Relaxed structures: Al3Nb on amorphous Al2O3

The learned potential PET-MAD made the oxide and the electrode by melting and quenching. DFT then relaxed the atoms toward forces of 0.1 eV/Å.

A periodic stack of oxide and electrode (Al112Nb18O87), relaxed in r2SCAN:
217
Lattice="10.5 0 0 0 10.5 0 0 0 28.2249" pbc="T T T"
O 4.289 10.454 0.077
O 8.803 2.529 0.236
O 0.677 6.833 0.288
Al 1.546 3.194 0.381
O 8.92 5.936 0.538
O 6.314 6.823 0.459
O 8.713 8.473 0.469
Al 8.204 10.245 0.462
Al 4.647 1.525 0.553
O 3.32 2.731 0.588
O 0.163 4.141 1.038
Al 4.991 5.865 1.124
O 1.012 1.52 1.311
O 2.043 9.09 1.328
Al 7.337 7.864 1.391
O 3.376 6.396 1.506
O 6.701 9.449 1.518
Al 10.371 5.77 1.663
O 8.335 0.674 2.008
O 5.617 1.513 2.043
Al 8.89 2.357 2.005
O 5.663 5.109 2.54
O 7.623 3.504 2.582
Al 6.668 0.139 2.794
O 1.017 6.345 2.907
O 7.276 7.129 3.008
Al 2.002 9.466 2.952
Al 0.94 1.323 3.11
Al 7.548 5.246 3.133
Al 2.709 6.572 3.119
Al 6.196 2.657 3.246
O 9.29 5.586 3.245
O 10.094 2.511 3.299
O 2.642 0.533 3.465
O 0.343 10.082 3.463
O 2.675 8.146 3.943
O 3.202 5.202 4.134
O 5.888 9.476 4.144
O 6.956 1.329 4.172
Al 5.037 5.049 4.208
O 4.955 3.267 4.351
Al 10.497 6.232 4.366
Al 6.438 7.803 4.393
O 6.926 4.925 4.795
O 5.086 6.744 4.811
O 1.296 2.024 4.933
Al 10.405 3.09 4.994
Al 10.47 9.554 5.109
Al 2.482 0.804 5.233
O 0.624 4.769 5.236
O 0.273 7.768 5.237
O 8.816 2.809 5.719
Al 2.366 4.913 5.716
Al 2.268 8.228 5.735
Al 5.183 10.055 5.735
O 4.136 1.01 5.832
Al 7.666 1.345 5.796
O 9.031 10.292 5.812
O 1.598 9.882 5.859
Al 4.751 2.685 6.027
O 7.268 7.824 5.954
Al 7.593 4.044 6.184
O 2.731 6.577 6.349
O 4.083 8.761 6.278
O 6.462 2.694 6.502
Al 4.473 7.049 6.477
O 3.354 3.691 6.563
O 6.664 10.494 6.605
Al 7.939 9.28 6.787
O 8.251 5.25 7.308
O 5.607 6.243 7.526
Al 7.347 6.782 7.546
O 8.371 8.177 8.076
Al 2.854 3.608 8.521
Al 0.319 2.608 8.619
Al 8.96 4.704 8.99
Al 5.22 5.043 8.989
Al 1.883 9.726 9.7
Al 6.865 3.014 9.755
Al 8.832 8.377 9.842
Al 1.055 7.316 9.867
Al 7.091 0.358 10.175
Al 1.111 4.616 10.231
Al 9.97 0.486 10.259
Al 5.776 8.426 10.345
Al 4.266 0.206 10.576
Al 4.356 3.032 10.618
Al 6.958 5.867 10.742
Nb 1.934 1.763 10.773
Al 3.573 5.829 10.918
Nb 9.35 3.118 11.18
Nb 9.568 6.055 11.327
Al 3.325 8.342 11.941
Nb 0.422 9.098 12.203
Al 6.903 2.528 12.422
Al 8.065 8.177 12.384
Al 8.483 0.337 12.48
Al 1.356 6.522 12.5
Nb 2.226 3.91 12.66
Al 5.644 7.182 12.768
Nb 5.771 10.039 12.808
Al 0.36 1.557 12.948
Al 5.033 4.486 12.929
Al 2.622 0.089 13.095
Al 4.285 2.003 13.089
Nb 7.564 5.256 13.384
Al 10.03 4.341 13.532
Al 3.398 6.144 14.03
Al 9.693 6.957 14.241
Nb 8.736 2.043 14.64
Nb 1.789 8.34 14.551
Al 9.518 9.581 14.603
Al 4.53 8.547 14.813
Al 7.227 8.013 14.858
Al 6.208 3.066 15.049
Al 0.915 3.011 15.192
Al 6.722 0.095 15.304
Nb 3.517 3.676 15.412
Nb 4.02 0.718 15.467
Al 1.177 5.606 15.533
Al 5.825 5.685 15.549
Nb 1.187 0.326 15.654
Nb 8.582 4.465 16.099
Nb 3.522 6.59 16.7
Nb 0.367 8.05 16.956
Al 7.422 1.981 17.142
Al 3.003 9.208 17.052
Al 9.998 2.094 17.178
Al 8.228 7.125 17.244
Nb 5.788 8.518 17.212
Nb 8.619 9.914 17.183
Al 2.59 1.889 17.618
Nb 5.154 3.373 17.616
Al 5.208 0.561 17.952
Al 10.404 5.395 17.996
Al 2.607 4.439 18.086
Al 5.879 6.013 18.182
Al 0.74 0.084 18.467
Al 2.01 6.994 18.828
Al 8.132 3.93 18.86
Al 9.762 8.51 19.246
Al 8.884 1.185 19.412
Al 6.973 9.72 19.438
Al 0.538 3.099 19.522
Al 6.361 2.052 19.78
O 8.05 4.599 20.645
Al 6.471 5.46 20.569
O 2.078 6.642 20.602
O 9.651 7.774 20.904
O 4.892 4.859 21.428
Al 3.472 5.972 21.544
O 7.119 9.235 21.486
O 6.025 2.204 21.583
Al 9.485 4.056 21.625
O 6.776 6.844 21.604
Al 0.612 6.968 21.592
Al 6.673 0.489 21.999
Al 8.209 7.835 21.953
O 10.488 5.441 22.314
O 4.045 7.434 22.368
Al 5.61 8.291 22.363
Al 5.15 3.443 22.479
O 5.103 10.093 22.621
O 2.607 5.401 22.971
O 1.177 7.879 22.965
O 3.949 2.345 23.191
O 9.005 3.415 23.154
O 7.683 0.852 23.308
O 8.889 7.703 23.586
Al 4.226 0.589 23.739
Al 1.037 5.054 23.729
Al 2.71 7.145 23.814
O 6.29 7.655 23.893
O 5.703 4.197 24.035
Al 8.339 2.185 24.135
Al 5.715 5.988 24.427
O 2.571 0.819 24.475
Al 2.731 2.607 24.468
O 1.208 3.439 24.457
Al 10.479 7.73 24.478
O 3.017 8.708 24.815
O 1.16 6.409 24.866
O 4.108 6.446 24.978
O 0.231 9.468 25.003
O 5.285 0.897 25.134
Al 7.747 7.804 25.051
O 9.664 1.543 25.22
Al 1.882 9.945 25.308
Al 5.504 2.702 25.414
O 7.844 9.584 25.49
O 7.267 2.579 25.565
O 3.784 3.24 25.712
Al 0.105 2.943 25.805
O 6.889 6.274 25.76
Al 9.398 10.367 25.782
Al 4.15 7.907 25.945
O 9.345 7.483 26.046
Al 6.307 10.276 26.154
O 9.85 4.316 26.424
O 5.525 8.777 26.358
O 1.078 2.253 27.114
O 1.879 10.165 27.058
Al 6.562 5.676 27.337
O 5.425 2.547 27.434
Al 7.291 2.457 27.394
Al 3.856 3.76 27.416
O 3.19 7.724 27.417
O 7.12 0.617 27.521
O 9.707 0.011 27.56
O 7.391 4.242 27.667
O 2.319 4.685 27.737
O 4.877 5.162 27.729
Al 9.643 7.287 27.75
Al 0.76 0.709 27.973
Al 9.171 4.265 27.998
Al 2.324 6.385 28.175
Al 3.015 9.356 28.185

A periodic stack of oxide and electrode (Al112Nb18O87), relaxed in r2SCAN:
217
Lattice="10.5 0 0 0 10.5 0 0 0 27.9422" pbc="T T T"
O 9.829 1 0.064
O 7.053 2.541 0.318
O 2.304 1.738 0.483
O 6.735 7.637 0.48
O 2.085 9.835 0.555
Al 2.019 7.975 0.763
Al 8.16 1.24 0.856
O 3.937 7.965 0.934
Al 0.247 10.034 0.924
O 4.997 3.671 1.108
Al 6.796 4.252 1.117
O 0.119 3.227 1.226
Al 1.239 4.74 1.3
O 1.954 6.459 1.713
O 0.385 8.381 1.676
Al 2.463 0.649 1.923
O 10.175 5.438 2.005
O 6.417 5.718 2.204
Al 7.06 7.343 2.252
Al 9.534 3.852 2.438
O 0.745 0.489 2.475
O 8.505 0.761 2.465
Al 3.946 3.41 2.515
O 7.794 3.812 2.509
O 2.45 4.286 2.558
Al 4.255 8.332 2.635
Al 10.396 7.036 2.701
O 3.488 1.777 3.047
O 5.998 8.572 3.015
O 3.449 9.843 3.027
O 8.646 7.421 3.095
Al 2.413 5.869 3.384
Al 9.883 1.053 3.475
O 3.876 6.869 3.64
Al 6.7 4.721 3.777
O 9.839 2.829 3.855
O 4.915 4.135 3.86
O 0.967 6.582 4.12
Al 3.964 0.562 4.265
O 5.756 0.587 4.577
Al 6.293 9.394 4.633
O 6.63 6.345 4.71
O 8.982 5.319 4.82
Al 8.374 6.985 4.893
O 7.154 3.444 5.026
O 9.801 0.327 5.117
Al 4.972 6.861 5.051
Al 8.922 3.651 5.186
O 2.376 4.253 5.155
O 7.758 8.784 5.318
Al 4.074 4.061 5.443
O 4.934 8.574 5.461
Al 6.358 1.978 5.644
O 3.311 0.257 5.896
Al 0.93 6.856 5.92
O 9.838 7.676 5.878
Al 9.301 9.338 6.006
O 4.688 2.541 6.107
O 2.311 7.858 6.114
O 4.492 5.631 6.228
O 10.022 2.952 6.424
Al 1.185 3.776 6.387
O 7.659 1.394 6.567
Al 3.479 9.038 6.596
Al 9.36 1.285 6.669
O 0.882 5.403 7.048
Al 3.594 1.527 7.272
O 2.061 2.564 7.313
O 9.619 10.219 7.536
Al 4.343 6.13 7.943
Al 1.122 5.361 8.982
Al 4.691 8.888 8.958
Al 1.837 2.515 9.171
Al 2.261 10.077 9.184
Al 2.35 7.567 9.348
Al 10.036 9.876 9.305
Al 4.734 3.696 9.375
Nb 4.277 1.172 9.919
Al 7.003 7.657 9.922
Al 6.792 2.104 10.238
Al 9.728 6.761 10.329
Nb 4.609 6.143 10.401
Al 9.11 1.24 11.03
Al 7.373 5.151 10.981
Al 6.173 10.041 11.059
Nb 1.202 0.865 11.23
Nb 10.417 4.011 11.187
Nb 2.714 3.755 11.401
Nb 3.516 8.888 11.522
Nb 8.743 8.992 11.521
Al 0.853 8.722 11.593
Al 1.743 6.26 11.688
Al 5.35 3.602 12.034
Al 5.91 7.488 12.354
Al 3.727 1.393 12.524
Al 8.06 3.038 12.697
Al 9.211 6.165 12.873
Al 3.967 5.736 12.999
Nb 0.808 2.394 13.307
Al 7.439 0.398 13.379
Al 9.994 0.045 13.467
Al 2.135 10.275 13.705
Nb 4.925 9.707 13.805
Al 2.654 7.774 13.988
Al 3.46 3.533 14.18
Nb 6.732 5.261 14.184
Al 10.442 8.091 14.157
Al 7.534 8.271 14.161
Nb 1.266 5.362 14.303
Nb 6.164 2.565 14.645
Al 9.463 4.086 14.593
Al 4.982 7.102 15.066
Al 3.768 1.23 15.373
Nb 9.006 1.479 15.539
Nb 8.85 6.484 15.749
Al 6.349 0.098 15.913
Al 1.329 2.812 15.922
Nb 0.926 10.38 16.146
Al 1.396 7.412 16.303
Nb 3.598 9.219 16.295
Al 8.855 9.37 16.27
Al 3.067 5.236 16.414
Al 7.956 3.748 16.611
Nb 5.81 5.278 16.97
Al 6.528 7.929 17.023
Nb 0.199 5.041 17.1
Al 5.29 2.528 17.364
Al 2.923 1.084 17.932
Al 10.351 1.947 17.983
Al 7.69 1.05 18.152
Al 4.143 7.278 18.188
Al 10.066 7.92 18.248
Al 8.118 6.05 18.45
Al 5.243 10.036 18.413
Al 2.102 3.599 18.547
Al 1.899 9.18 18.848
Al 1.762 6.327 18.939
Al 7.105 3.663 19.145
Al 7.675 8.899 19.117
Al 4.334 4.758 19.312
Al 9.853 4.168 19.542
Al 3.292 0.666 20.566
O 1.934 9.887 20.632
O 4.598 1.972 20.899
O 7.665 8.707 20.951
O 7.437 0.95 21.12
O 4.583 4.596 21.186
Al 8.689 2.314 21.302
O 10.057 3.639 21.279
O 9.896 0.937 21.435
O 2.183 1.921 21.532
O 4.576 10.125 21.614
Al 8.579 10.118 21.622
Al 5.783 0.981 21.697
Al 3.607 3.136 21.762
Al 0.709 10.322 21.834
Al 7.345 7.233 21.861
O 5.5 7.271 21.954
Al 1.014 3.125 22.113
O 10.031 9.025 22.204
O 7.209 5.409 22.328
Al 5.425 5.547 22.349
O 2.253 4.38 22.373
Al 4.606 8.679 22.567
O 8.312 2.702 23.102
O 6.037 1.508 23.334
O 8.15 10.215 23.349
Al 8.133 4.417 23.515
O 7.951 7.586 23.488
O 1.122 0.074 23.618
O 3.951 2.996 23.591
O 3.171 8.606 23.629
O 0.653 2.803 23.842
Al 9.232 8.813 23.83
Al 3.167 4.536 23.873
O 4.712 5.461 24.005
Al 7.691 1.239 24.149
O 5.546 9.013 24.053
O 9.558 5.014 24.391
Al 1.696 9.105 24.425
Al 0.452 1.299 24.732
Al 5.032 2.038 24.712
O 0.213 8.209 24.748
Al 6.888 8.188 24.791
Al 0.453 4.149 24.957
O 7.237 4.472 25.071
O 2.03 5.013 25.128
Al 4.13 9.494 25.098
O 9.3 0.932 25.244
O 3.985 0.754 25.325
O 6.582 1.214 25.634
Al 5.601 5.147 25.62
O 8.243 8.952 25.605
O 6.471 6.844 25.907
O 2.517 9.464 25.94
O 5.017 3.427 26.09
O 1.379 1.525 26.194
Al 8.719 4.707 26.162
O 10.117 3.604 26.439
Al 0.035 7.704 26.45
O 5.197 9.061 26.551
Al 8.964 10.315 26.633
O 9.29 6.468 26.66
Al 2.548 5.634 26.759
O 4.289 6.082 26.777
Al 6.013 0.117 26.905
Al 2.793 0.603 26.958
O 1.592 7.123 27.114
Al 7.673 6.786 27.232
O 10.167 9.179 27.311
Al 5.062 7.576 27.541
O 7.504 5.044 27.604
O 4.699 0.963 27.75
Al 0.733 2.489 27.664
Al 5.319 2.607 27.666
O 1.879 4.344 27.673
O 7.536 10.423 27.761

A periodic stack of oxide and electrode (Al112Nb18O87), relaxed in r2SCAN:
217
Lattice="10.5 0 0 0 10.5 0 0 0 28.243" pbc="T T T"
O 8.463 8.615 0.052
O 0.267 0.115 0.23
O 6.186 0.227 0.403
O 8.377 1.976 0.516
O 5.884 7.633 0.498
Al 6.638 6.098 0.849
Al 6.789 9.085 0.798
Al 9.553 7.435 0.882
Al 9.888 1.281 1.1
Al 3.595 6.219 1.416
Al 2.076 8.962 1.542
Al 2.486 1.728 1.552
O 5.158 5.273 1.559
O 8.176 6.637 1.733
Al 7.246 1.106 1.832
O 0.589 7.866 1.798
O 0.759 2.058 2.051
O 3.422 3.037 2.242
O 2.471 0.069 2.326
O 6.208 2.391 2.345
O 3.368 7.868 2.275
O 2.3 5.447 2.416
O 7.003 9.793 2.457
O 8.994 0.889 2.607
Al 5.189 3.739 2.63
Al 1.105 6.601 3.068
Al 8.326 6.189 3.433
O 10.094 5.831 3.503
Al 10.213 1.628 3.624
Al 2.637 3.964 3.583
O 7.165 4.905 3.767
Al 2.337 0.476 4.088
O 4.312 4.446 4.061
Al 3.682 8.067 4.123
Al 6.952 9.175 4.095
O 8.154 7.82 4.201
O 9.751 3.094 4.278
O 1.795 7.664 4.314
O 5.504 8.162 4.343
O 0.623 0.356 4.572
O 2.655 2.167 4.566
O 1.585 4.779 4.836
O 3.442 9.799 4.777
Al 10.26 4.595 4.902
Al 7.325 4.592 5.505
O 7.059 10.372 5.485
O 5.324 2.303 5.647
Al 4.353 5.155 5.639
O 3.847 6.867 5.596
O 8.815 5.666 5.656
Al 8.669 7.452 5.873
Al 3.677 2.364 6.04
Al 5.547 7.448 6.048
Al 1.283 7.774 5.992
O 10.11 8.455 6.005
Al 6.743 1.553 6.226
O 5.965 5.576 6.176
O 7.819 3.026 6.281
Al 0.183 10.192 6.265
O 0.098 3.951 6.631
O 3.345 4.047 6.619
Al 3.507 9.862 6.587
Al 1.676 4.678 6.741
O 7.181 7.913 6.656
O 1.806 9.316 6.701
O 9.775 1.027 6.858
O 4.971 8.98 6.981
O 1.341 6.414 7.098
O 3.207 1.034 7.152
Al 9.432 2.728 7.151
Al 6.733 9.577 7.261
O 6.507 0.791 7.83
Al 2.272 1.03 8.795
Al 0.93 6.861 8.859
Al 8.761 9.213 9.177
Al 8.802 6.544 9.342
Nb 9.957 1.197 9.438
Al 7.045 0.623 9.628
Al 8.957 3.829 9.615
Al 0.751 9.327 9.89
Al 2.962 4.998 10.021
Al 1.233 3.058 10.06
Al 4.526 9.782 10.109
Al 4.869 7.049 10.296
Al 6.084 3.276 10.474
Al 0.444 5.486 11.026
Al 7.149 5.563 10.987
Nb 2.377 7.465 11.047
Al 3.726 2.582 11.149
Nb 7.011 8.351 11.122
Nb 2.348 0.368 11.333
Al 8.228 2.207 11.441
Al 9.535 7.512 11.825
Nb 9.048 10.232 11.792
Nb 5.776 1.038 12.231
Nb 4.783 5.002 12.218
Al 0.206 1.899 12.254
Al 4.328 8.908 12.455
Nb 2.038 4.087 12.68
Al 9.341 4.402 12.702
Al 1.019 8.968 12.852
Al 6.899 3.781 13.389
Al 7.357 6.762 13.449
Al 3.077 6.804 13.532
Al 3.242 0.703 13.81
Al 6.72 9.459 13.768
Nb 0.372 6.248 13.919
Al 8.208 1.251 13.995
Al 4.346 3.133 14.134
Nb 9.306 8.599 14.429
Nb 0.406 0.49 14.623
Al 0.355 3.554 14.717
Al 5.475 5.666 14.945
Al 4.508 8.634 15.089
Nb 8.637 5.139 15.431
Al 1.525 8.194 15.413
Nb 5.451 0.877 15.519
Nb 2.671 5.124 15.651
Al 7.176 2.967 15.925
Nb 2.461 2.38 15.99
Nb 6.89 7.91 16.199
Al 2.828 10.291 16.307
Al 8.079 10.419 16.288
Al 9.908 2.154 16.561
Al 9.776 7.231 16.723
Al 4.805 3.541 16.805
Al 4.343 6.821 17.064
Nb 0.385 4.666 17.241
Nb 0.297 9.916 17.191
Al 6.712 5.34 17.383
Al 5.106 9.584 17.687
Al 1.739 7.161 18.035
Al 6.593 1.596 18.135
Al 3.96 1.444 18.322
Al 8.59 3.738 18.411
Al 1.318 1.79 18.461
Al 2.728 4.093 18.455
Al 8.418 8.757 18.483
Al 9.14 0.811 18.806
Al 6.165 7.455 18.967
Al 2.415 9.755 19.105
Al 9.469 6.175 19.243
Al 3.702 6.188 19.674
Al 6.178 4.811 19.921
O 9.169 0.986 20.619
Al 7.8 2.139 20.889
Al 8.219 9.834 20.925
O 6.335 3.252 20.993
O 9.476 6.259 21.14
O 2.18 9.63 21.087
O 9.931 9.224 21.347
O 6.697 5.686 21.529
O 3.072 6.524 21.467
O 6.981 0.545 21.615
O 4.338 1.272 21.677
O 1.019 1.729 21.807
Al 8.32 5.062 21.841
Al 6.224 7.461 21.815
O 4.876 8.789 21.758
Al 0.647 10.389 21.767
O 8.902 3.358 21.941
Al 3.13 8.32 21.851
Al 5.013 2.898 22.031
O 3.319 3.573 22.019
Al 2.737 1.858 22.147
Al 9.441 7.761 22.125
O 7.752 8.361 22.089
Al 5.42 10.443 22.187
Al 2.646 5.133 22.549
Al 0.031 3.035 22.607
O 0.871 4.717 22.872
O 8.523 5.645 23.544
O 0.658 10.161 23.529
O 5.851 7.186 23.649
O 0.029 7.475 23.55
O 2.798 8.122 23.575
O 5.277 2.828 23.767
O 2.794 1.428 23.861
Al 10.295 5.781 23.935
O 5.227 10.482 23.93
O 3.641 5.435 24.057
O 0.115 2.493 24.273
Al 4.148 7.176 24.311
Al 7.115 6.255 24.611
Al 1.138 8.618 24.599
Al 1.278 0.927 24.67
Al 4.395 1.473 24.713
Al 4.766 4.174 24.858
O 6.1 5.097 25.335
Al 5.521 9.605 25.474
O 0.003 5.209 25.559
O 1.919 9.966 25.611
O 3.792 2.993 25.742
O 4.431 8.137 25.82
Al 0.146 3.318 25.918
O 8.232 6.797 25.929
O 1.806 7.228 25.883
O 7.137 9.304 25.869
O 10.204 8.971 26.106
O 4.743 0.52 26.228
O 1.153 1.787 26.314
Al 8.531 8.531 26.467
O 9.048 3.59 26.664
Al 2.567 2.695 26.935
Al 8.95 5.423 26.875
Al 1.283 5.878 26.992
Al 3.081 7.875 26.962
O 1.526 4.103 27.087
Al 0.936 9.882 27.081
O 6.046 2.729 27.395
Al 5.144 1.329 27.743
Al 7.635 3.214 27.731
O 10.211 6.284 27.895
O 7.574 5.012 28.037
O 2.898 6.413 28.011
O 2.31 9.052 28.038
O 3.325 1.723 28.216

A periodic stack of oxide and electrode (Al112Nb18O87), relaxed in r2SCAN:
217
Lattice="10.5 0 0 0 10.5 0 0 0 27.8022" pbc="T T T"
O 6.302 6.09 0.013
O 7.936 3.209 0.115
Al 7.76 7.03 0.233
Al 4.881 5.201 0.342
O 8.25 0.591 0.429
O 5.25 3.43 0.692
O 3.241 5.525 0.924
O 4.55 0.855 1.105
O 3.79 8.736 1.066
O 0.658 6.568 1.206
Al 2.154 7.768 1.163
O 6.95 8.744 1.211
Al 0.771 2.323 1.317
Al 2.863 10.367 1.304
O 1.417 3.923 1.366
Al 6.851 3.308 1.535
O 8.459 6.871 1.879
Al 5.316 8.399 1.91
O 2.175 1.434 1.996
O 1.474 9.323 1.982
Al 8.537 0.881 2.102
O 6.968 1.709 2.411
O 9.892 2.015 2.423
Al 2.088 5.295 2.394
Al 10.033 6.402 2.569
O 9.134 9.856 2.634
Al 5.399 0.943 2.656
O 6.929 4.539 2.666
O 2.637 7.005 2.803
Al 8.105 8.431 2.76
O 5.565 7.035 2.937
O 5.385 9.759 3.089
Al 2.82 2.521 3.281
O 3.2 4.251 3.379
Al 0.357 9.263 3.458
O 0.538 5.323 3.567
O 9.72 7.763 3.701
O 4.366 1.818 3.759
Al 6.477 5.788 3.754
Al 10.341 1.757 4.129
O 1.457 2.385 4.367
Al 2.936 7.569 4.436
O 7.367 8.483 4.464
O 0.214 0.117 4.565
O 1.472 8.457 4.719
Al 5.771 9.265 4.766
O 8.775 1.592 4.95
Al 3.785 4.713 5.024
O 7.813 5.905 5.037
O 5.45 5.178 5.104
Al 0.887 5.404 5.343
Al 8.774 7.451 5.343
O 4.145 8.637 5.269
O 5.947 0.422 5.428
O 2.625 6.026 5.35
Al 4.677 1.84 5.592
Al 7.324 1.475 5.947
O 3.518 3.23 5.887
O 6.228 2.832 5.988
Al 9.673 0.266 6.12
Al 1.957 2.291 6.139
O 10.373 6.641 6.065
O 3.243 0.85 6.214
Al 6.88 4.595 6.196
O 9.546 8.966 6.184
O 0.893 3.942 6.296
Al 0.65 8.234 6.28
O 0.323 1.568 6.767
Al 3.473 9.654 6.789
O 8.526 3.782 6.998
O 8.163 0.51 7.152
O 1.793 9.104 7.287
Al 10.2 3.194 7.398
Al 8.067 4.591 8.567
Al 7.644 10.04 8.614
Al 7.074 7.06 8.727
Al 5.155 8.886 8.666
Al 1.338 9.483 9.054
Al 2.859 3.703 9.374
Al 5.555 4.795 9.472
Al 9.629 8.207 9.648
Al 0.185 4.363 9.737
Al 2.889 1.033 9.949
Al 0.273 1.65 10
Nb 1.475 6.863 10.351
Al 7.849 2.903 10.639
Al 5.855 0.017 10.8
Nb 8.527 5.823 10.846
Al 3.388 9.026 10.753
Nb 8.714 0.223 10.958
Nb 5.297 7.081 11.006
Al 4.761 2.568 11.063
Al 7.507 8.434 11.067
Al 3.567 5.109 11.596
Al 0.934 10.06 11.941
Nb 1.994 2.722 12.194
Al 6.267 4.583 12.208
Al 0.442 5.14 12.272
Al 9.711 2.243 12.496
Nb 9.831 7.734 12.458
Nb 3.571 0.605 12.674
Nb 2.319 7.457 12.726
Nb 6.79 1.717 13.011
Al 7.212 6.872 13.07
Nb 5.817 9.222 13.365
Al 8.863 10.095 13.521
Al 4.466 3.116 13.662
Nb 8.549 4.662 13.733
Al 4.668 6.615 13.921
Nb 2.555 4.923 14.141
Al 1.087 0.925 14.418
Al 0.402 3.495 14.474
Nb 0.676 8.819 14.617
Al 0.196 6.148 14.722
Al 3.351 9.293 14.657
Al 8.815 2.006 15.032
Al 4.881 0.793 15.206
Nb 8.573 7.824 15.197
Al 6.557 3.284 15.382
Al 6.757 5.866 15.586
Al 7.239 10.297 15.57
Al 2.755 2.578 15.714
Al 2.672 7.119 15.794
Nb 5.358 8.266 16.154
Nb 4.359 4.914 16.34
Al 9.729 10.154 16.389
Al 9.1 4.394 16.466
Al 1.49 4.742 16.761
Al 0.352 2.245 17.075
Al 0.114 7.534 17.098
Nb 1.987 9.614 17.145
Nb 8.153 1.583 17.619
Al 4.817 2.429 17.554
Al 7.721 8.62 17.669
Al 5.792 0.027 17.826
Al 6.824 4.048 17.987
Al 5.775 6.469 18.244
Al 3.002 6.203 18.407
Al 8.541 6.122 18.633
Al 4.167 8.615 18.658
Al 3.254 0.721 18.841
Al 10.37 0.385 18.888
Al 1.459 8.156 19.29
Al 7.679 0.034 19.704
Al 6.427 8.214 20.107
O 9.192 5.704 20.335
O 2.962 0.9 20.679
O 0.079 0.624 20.76
Al 10.317 7.042 20.861
O 1.897 8.595 21.075
Al 1.591 10.332 21.166
O 7.769 0.688 21.407
Al 9.453 1.72 21.627
O 5.228 2.834 21.617
O 8.152 3.085 21.625
Al 9.192 4.447 21.562
O 0.094 3.316 21.666
Al 3.678 1.977 21.831
Al 6.782 2.087 21.919
O 1.085 6.071 21.863
O 6.64 7.812 21.889
O 2.925 3.539 22.134
Al 1.384 4.33 22.338
O 3.834 6.052 22.334
Al 2.576 7.374 22.261
O 9.688 7.758 22.423
Al 4.587 4.403 22.494
O 4.056 8.512 22.641
O 6.14 5.334 22.807
O 1.76 0.05 22.942
Al 5.241 7.096 22.861
Al 8.056 8.169 22.919
O 9.129 5.228 23.134
O 4.118 1.036 23.327
O 9.529 1.038 23.378
Al 3.381 9.88 23.486
O 6.696 1.767 23.711
Al 0.207 6.551 23.703
Al 7.563 5.425 23.847
O 1.72 7.681 23.786
O 0.973 4.777 23.996
O 7.409 9.445 23.997
Al 0.597 0.68 24.115
Al 7.957 0.597 24.196
O 4.677 3.766 24.224
O 7.798 7.083 24.284
Al 5.091 2.055 24.457
O 5.344 6.976 24.748
O 1.183 2.117 25.033
O 3.267 9.387 25.145
Al 0.5 3.765 25.334
Al 5.204 5.2 25.259
Al 6.766 8.157 25.313
O 6.981 4.723 25.405
O 0.032 7.166 25.399
Al 1.492 8.424 25.465
O 0.782 10.16 25.531
O 8.125 0.687 25.917
O 9.355 3.33 25.871
O 4.806 1.388 26.09
O 5.838 9.437 26.411
Al 4.218 10.11 26.401
Al 1.518 1.142 26.549
O 1.06 4.864 26.633
O 4.114 4.868 26.57
Al 8.223 4.471 26.674
O 7.951 8.254 26.718
Al 8.896 1.851 27.035
Al 0.288 6.472 27.049
O 1.7 7.754 27.155
O 2.739 0.105 27.337
O 2.683 2.636 27.253
O 9.03 5.889 27.301
Al 7.425 9.859 27.274
O 0.155 1.662 27.601
Al 2.445 4.378 27.565
Al 4.32 2.134 27.665
